Relaxed crystal structures

CsClO3 (R3m), relaxed in r2SCAN:
{"group": "R3m", "cell": {"a": 6.434, "c": 8.212}, "sites": [["Cs", "3a", 0, 0, 0], ["Cl", "3a", 0, 0, 0.464], ["O", "9b", 0.1241, -0.1241, 0.3949]]}

LuYO2Cl2 (P4mm), relaxed in r2SCAN:
{"group": "P4mm", "cell": {"a": 3.843, "c": 6.72}, "sites": [["Y", "1a", 0, 0, 0.169], ["Lu", "1b", 0.5, 0.5, 0.8395], ["O", "2c", 0.5, 0, -0.0014], ["Cl", "1b", 0.5, 0.5, 0.3697], ["Cl", "1a", 0, 0, 0.6331]]}

NaClO3 (R3m), relaxed in r2SCAN:
{"group": "R3m", "cell": {"a": 5.393, "c": 8.625}, "sites": [["Na", "3a", 0, 0, 0], ["Cl", "3a", 0, 0, 0.5342], ["O", "9b", 0.1481, -0.1481, 0.4681]]}

NaClO3 (R3), relaxed in r2SCAN:
{"group": "R3", "cell": {"a": 5.189, "c": 9.201}, "sites": [["Na", "3a", 0, 0, 0], ["Cl", "3a", 0, 0, 0.5406], ["O", "9b", 0.2463, -0.038, 0.4802]]}
